Relaxed structures: R-3m PtCoO2(0001) on F-43m GaP(111)A

7 cells of PtCoO2(0001) on 4 of GaP(111)A, with [5-4-10] along [10-1]; the film is strained by +3.2% and +3.2% in the plane and −1.1% along its normal. The learned potential PET-MAD placed the film on the substrate, for up to three pairs of terminations. DFT then relaxed up to 6 Å on each side of the interface, with the rest of the substrate held and the rest of the film rigid, and the same atoms of each slab alone.

The interface (14 Co, 32 Ga, 28 O, 32 P and 14 Pt atoms), relaxed in r2SCAN+rVV10:
120
Lattice="7.6854 0 0 3.8427 6.6558 0 0 0 48" pbc="T T F"
Ga 1.923 3.33 6.511
P 5.766 1.111 7.486
P 1.926 1.244 7.675
P 3.729 4.374 7.676
P 7.8 4.372 7.675
Ga 5.764 5.55 8.013
Ga 3.981 2.145 8.541
Ga 7.555 2.142 8.538
Ga 9.608 5.703 8.54
P 5.77 5.548 10.578
P 3.853 2.216 10.866
P 7.681 2.215 10.864
P 9.611 5.558 10.864
Ga 1.923 3.331 11.576
Ga 5.767 3.366 11.56
Ga 3.88 6.639 11.561
Ga 7.657 6.64 11.562
P 0 0 13.928
P 3.843 0 13.928
P 1.921 3.328 13.928
P 5.764 3.328 13.928
Ga 1.921 1.109 14.713
Ga 5.764 1.109 14.713
Ga 3.843 4.437 14.713
Ga 7.685 4.437 14.713
P 1.921 1.109 17.066
P 5.764 1.109 17.066
P 3.843 4.437 17.066
P 7.685 4.437 17.066
Ga 3.843 2.219 17.85
Ga 7.685 2.219 17.85
Ga 5.764 5.546 17.85
Ga 9.607 5.546 17.85
P 3.843 2.219 20.204
P 7.685 2.219 20.204
P 5.764 5.546 20.204
P 9.607 5.546 20.204
Ga 0 0 20.988
Ga 3.843 0 20.988
Ga 1.921 3.328 20.988
Ga 5.764 3.328 20.988
P 0 0 23.341
P 3.843 0 23.341
P 1.921 3.328 23.341
P 5.764 3.328 23.341
Ga 1.921 1.109 24.126
Ga 5.764 1.109 24.126
Ga 3.843 4.437 24.126
Ga 7.685 4.437 24.126
P 1.96 1.081 26.417
P 5.731 1.09 26.502
P 7.753 4.404 26.505
P 3.896 4.572 26.536
Ga 3.815 2.334 27.092
Ga 7.72 2.163 27.166
Ga 5.892 5.547 27.388
Ga 9.612 5.541 27.476
P 7.572 1.091 29.351
P 3.318 2.045 29.431
Ga 6.903 6.385 29.528
Ga 5.599 2.024 29.985
Ga 8.894 2.947 29.963
P 9.204 5.542 30.023
P 4.895 4.911 30.21
Pt 7.752 1.446 31.736
Pt 3.189 5.241 31.71
Pt 5 0.426 31.788
Pt 2.98 2.345 31.76
Pt 8.244 4.364 31.809
Pt 5.965 6.197 31.793
Pt 5.564 3.489 31.853
O 7.732 1.476 33.828
O 2.807 2.418 33.844
O 4.977 0.538 33.89
O 5.545 3.36 33.916
O 8.248 4.321 33.873
O 3.331 5.271 33.856
O 6.083 6.256 33.884
Co 6.63 0.204 34.793
Co 1.691 1.163 34.794
Co 4.434 2.107 34.818
Co 7.179 3.054 34.811
Co 9.926 4.01 34.787
Co 4.98 4.966 34.812
Co 7.723 5.919 34.811
O 3.331 0.844 35.737
O 6.088 1.783 35.737
O 8.832 2.744 35.724
O 3.877 3.699 35.732
O 6.629 4.645 35.739
O 9.378 5.592 35.729
O 4.432 6.552 35.726
Pt 3.336 0.841 37.731
Pt 6.08 1.792 37.731
Pt 8.825 2.743 37.731
Pt 3.885 3.694 37.731
Pt 6.629 4.645 37.731
Pt 9.374 5.595 37.731
Pt 4.434 6.546 37.731
O 3.334 0.841 39.702
O 6.079 1.792 39.702
O 8.824 2.743 39.702
O 3.883 3.694 39.702
O 6.628 4.644 39.702
O 9.373 5.595 39.702
O 4.432 6.546 39.702
Co 4.982 0.526 40.663
Co 7.727 1.477 40.663
Co 2.786 2.428 40.663
Co 5.531 3.379 40.663
Co 8.276 4.33 40.663
Co 3.335 5.28 40.663
Co 6.08 6.231 40.663
O 6.63 0.21 41.499
O 1.689 1.161 41.499
O 4.434 2.112 41.499
O 7.179 3.063 41.499
O 9.924 4.014 41.499
O 4.983 4.965 41.499
O 7.728 5.915 41.499

The strained slab of R-3m PtCoO2(0001) alone (14 Co, 28 O and 14 Pt atoms), relaxed in r2SCAN+rVV10:
56
Lattice="7.6854 0 0 3.8427 6.6558 0 0 0 23.04" pbc="T T F"
Pt 5.001 0.513 6.719
Pt 7.745 1.463 6.719
Pt 2.804 2.415 6.719
Pt 5.548 3.366 6.719
Pt 8.294 4.316 6.72
Pt 3.354 5.268 6.72
Pt 6.1 6.218 6.719
O 4.997 0.516 8.726
O 7.743 1.467 8.726
O 2.802 2.417 8.726
O 5.546 3.368 8.726
O 8.291 4.319 8.726
O 3.351 5.27 8.726
O 6.096 6.221 8.726
Co 6.644 0.199 9.656
Co 1.704 1.15 9.656
Co 4.448 2.101 9.655
Co 7.193 3.051 9.655
Co 9.938 4.002 9.656
Co 4.997 4.953 9.656
Co 7.742 5.904 9.656
O 3.35 0.833 10.59
O 6.095 1.784 10.59
O 8.84 2.735 10.59
O 3.899 3.685 10.59
O 6.644 4.636 10.59
O 9.389 5.587 10.59
O 4.448 6.538 10.59
Pt 3.35 0.833 12.588
Pt 6.094 1.783 12.588
Pt 8.839 2.734 12.588
Pt 3.898 3.685 12.588
Pt 6.643 4.636 12.588
Pt 9.388 5.587 12.588
Pt 4.447 6.537 12.588
O 3.348 0.832 14.56
O 6.093 1.783 14.56
O 8.837 2.734 14.56
O 3.897 3.685 14.56
O 6.642 4.636 14.56
O 9.386 5.587 14.56
O 4.446 6.537 14.56
Co 4.996 0.517 15.521
Co 7.741 1.468 15.521
Co 2.8 2.419 15.521
Co 5.545 3.37 15.521
Co 8.289 4.321 15.521
Co 3.349 5.272 15.521
Co 6.094 6.222 15.521
O 6.644 0.202 16.357
O 1.703 1.153 16.357
O 4.448 2.103 16.357
O 7.193 3.054 16.357
O 9.937 4.005 16.357
O 4.997 4.956 16.357
O 7.742 5.907 16.357

The interface (14 Co, 32 Ga, 28 O, 32 P and 14 Pt atoms), relaxed in r2SCAN+rVV10:
120
Lattice="7.6854 0 0 3.8427 6.6558 0 0 0 50.4" pbc="T T F"
P 1.968 1.134 7.656
P 5.723 1.132 7.654
P 3.847 4.384 7.651
Ga 3.846 2.219 8.65
Ga 7.689 1.789 8.671
Ga 5.399 5.758 8.666
Ga 9.983 5.757 8.669
P 3.846 2.219 11.009
P 7.688 2.243 10.991
P 5.787 5.536 10.989
P 9.59 5.536 10.989
Ga 0.003 0.001 11.781
Ga 3.846 0.019 11.776
Ga 1.941 3.321 11.776
Ga 5.75 3.321 11.776
P 0 0 14.138
P 3.843 0 14.138
P 1.921 3.328 14.138
P 5.764 3.328 14.138
Ga 1.921 1.109 14.922
Ga 5.764 1.109 14.922
Ga 3.843 4.437 14.922
Ga 7.685 4.437 14.922
P 1.921 1.109 17.275
P 5.764 1.109 17.275
P 3.843 4.437 17.275
P 7.685 4.437 17.275
Ga 3.843 2.219 18.06
Ga 7.685 2.219 18.06
Ga 5.764 5.546 18.06
Ga 9.607 5.546 18.06
P 3.843 2.219 20.413
P 7.685 2.219 20.413
P 5.764 5.546 20.413
P 9.607 5.546 20.413
Ga 0 0 21.197
Ga 3.843 0 21.197
Ga 1.921 3.328 21.197
Ga 5.764 3.328 21.197
P 0 0 23.55
P 3.843 0 23.55
P 1.921 3.328 23.55
P 5.764 3.328 23.55
Ga 1.921 1.109 24.335
Ga 5.764 1.109 24.335
Ga 3.843 4.437 24.335
Ga 7.685 4.437 24.335
P 1.984 1.13 26.689
P 5.737 1.08 26.699
P 7.681 4.387 26.671
P 3.788 4.458 26.705
Ga 5.761 5.539 27.338
Ga 7.687 2.147 27.414
Ga 3.902 2.27 27.565
Ga 9.532 5.54 27.559
P 5.764 5.415 29.612
P 7.63 1.968 29.714
P 3.84 2.214 30.044
P 9.421 5.455 30.01
Ga 3.836 6.315 30.536
Ga 9.45 3.169 30.586
Ga 7.435 6.631 30.713
Ga 6.106 3.41 30.77
Pt 4.319 2.589 32.4
P 0.773 0.943 32.539
Pt 2.861 0.249 33.002
Pt 9.355 2.961 32.993
Pt 6.71 4.149 32.986
Pt 4.133 5.455 33.005
Pt 9.102 5.689 33.055
Pt 6.486 1.526 33.319
O 4.649 2.161 35.093
O 1.887 3.107 35.143
O 4.106 5.016 35.105
O 9.045 5.92 35.092
O 2.462 0.27 35.158
O 7.362 1.208 35.191
O 6.849 4.09 35.175
Co 4.094 0.586 36.044
Co 3.555 3.419 36.036
Co 1.361 1.533 36.077
Co 6.283 2.49 36.092
Co 8.486 4.371 36.074
Co 5.75 5.337 36.072
Co 10.69 6.264 36.063
O 5.737 0.882 36.993
O 3.013 1.844 36.995
O 7.938 2.801 37.011
O 5.184 3.752 36.993
O 10.15 4.685 36.991
O 7.397 5.658 37
O 4.636 6.6 37
Pt 5.744 0.892 38.995
Pt 2.999 1.843 38.995
Pt 7.94 2.793 38.995
Pt 5.195 3.744 38.995
Pt 10.136 4.695 38.995
Pt 7.391 5.646 38.995
Pt 4.646 6.597 38.995
O 5.742 0.892 40.966
O 2.997 1.843 40.966
O 7.938 2.794 40.966
O 5.193 3.744 40.966
O 10.134 4.695 40.966
O 7.389 5.646 40.966
O 4.644 6.597 40.966
Co 2.449 0.256 41.927
Co 7.39 1.207 41.927
Co 4.645 2.158 41.927
Co 1.9 3.109 41.927
Co 6.841 4.059 41.927
Co 4.096 5.01 41.927
Co 9.037 5.961 41.927
O 4.097 0.572 42.763
O 1.353 1.523 42.763
O 6.293 2.474 42.763
O 3.548 3.424 42.763
O 8.489 4.375 42.763
O 5.744 5.326 42.763
O 10.685 6.277 42.763
